Relaxed crystal structures

Na4MgF6 (R-3c), relaxed in r2SCAN:
{"group": "R-3c", "cell": {"a": 9.135, "c": 11.014}, "sites": [["Na", "6a", 0, 0, 0.25], ["Na", "18e", 0.3545, 0, 0.25], ["Mg", "6b", 0, 0, 0], ["F", "36f", 0.0329, 0.1887, 0.3958]]}

Cs4MgCl6 (R-3c), relaxed in r2SCAN:
{"group": "R-3c", "cell": {"a": 12.849, "c": 16.48}, "sites": [["Cs", "6a", 0, 0, 0.25], ["Cs", "18e", 0.3643, 0, 0.25], ["Mg", "6b", 0, 0, 0], ["Cl", "36f", 0.019, 0.172, 0.4103]]}

Cs6OCl4 (R-3c), relaxed in r2SCAN:
{"group": "R-3c", "cell": {"a": 13.312, "c": 16.806}, "sites": [["Cs", "36f", 0.033, 0.1886, 0.4013], ["O", "6b", 0, 0, 0], ["Cl", "6a", 0, 0, 0.25], ["Cl", "18e", 0.3836, 0, 0.25]]}

Cs4BaCl6 (R-3c), relaxed in r2SCAN:
{"group": "R-3c", "cell": {"a": 13.475, "c": 16.908}, "sites": [["Cs", "6a", 0, 0, 0.25], ["Cs", "18e", 0.3707, 0, 0.25], ["Ba", "6b", 0, 0, 0], ["Cl", "36f", 0.0279, 0.1948, 0.395]]}

K4MgBr6 (R-3c), relaxed in r2SCAN:
{"group": "R-3c", "cell": {"a": 12.647, "c": 15.601}, "sites": [["K", "6a", 0, 0, 0.25], ["K", "18e", 0.3775, 0, 0.25], ["Mg", "6b", 0, 0, 0], ["Br", "36f", 0.0319, 0.1888, 0.3999]]}

Rb4CaBr6 (R-3c), relaxed in r2SCAN:
{"group": "R-3c", "cell": {"a": 13.245, "c": 16.491}, "sites": [["Rb", "6a", 0, 0, 0.25], ["Rb", "18e", 0.375, 0, 0.25], ["Ca", "6b", 0, 0, 0], ["Br", "36f", 0.0299, 0.1916, 0.3981]]}

Rb4SrI6 (R-3c), relaxed in r2SCAN:
{"group": "R-3c", "cell": {"a": 14.417, "c": 17.708}, "sites": [["Rb", "6a", 0, 0, 0.25], ["Rb", "18e", 0.3811, 0, 0.25], ["Sr", "6b", 0, 0, 0], ["I", "36f", 0.0334, 0.1986, 0.393]]}

Rb6OBr4 (R-3c), relaxed in r2SCAN:
{"group": "R-3c", "cell": {"a": 13.075, "c": 16.601}, "sites": [["Rb", "36f", 0.0255, 0.1806, 0.4044], ["O", "6b", 0, 0, 0], ["Br", "6a", 0, 0, 0.25], ["Br", "18e", 0.3719, 0, 0.25]]}

Cs6OBr4 (R-3c), relaxed in r2SCAN:
{"group": "R-3c", "cell": {"a": 13.754, "c": 17.523}, "sites": [["Cs", "36f", 0.0284, 0.183, 0.4045], ["O", "6b", 0, 0, 0], ["Br", "6a", 0, 0, 0.25], ["Br", "18e", 0.3773, 0, 0.25]]}

Rb6SeI4 (R-3c), relaxed in r2SCAN:
{"group": "R-3c", "cell": {"a": 14.363, "c": 18.128}, "sites": [["Rb", "36f", 0.0281, 0.1929, 0.3948], ["Se", "6b", 0, 0, 0], ["I", "6a", 0, 0, 0.25], ["I", "18e", 0.3719, 0, 0.25]]}

K4MgCl6 (R-3c), relaxed in r2SCAN:
{"group": "R-3c", "cell": {"a": 11.972, "c": 14.85}, "sites": [["K", "6a", 0, 0, 0.25], ["K", "18e", 0.3735, 0, 0.25], ["Mg", "6b", 0, 0, 0], ["Cl", "36f", 0.0291, 0.1856, 0.4015]]}
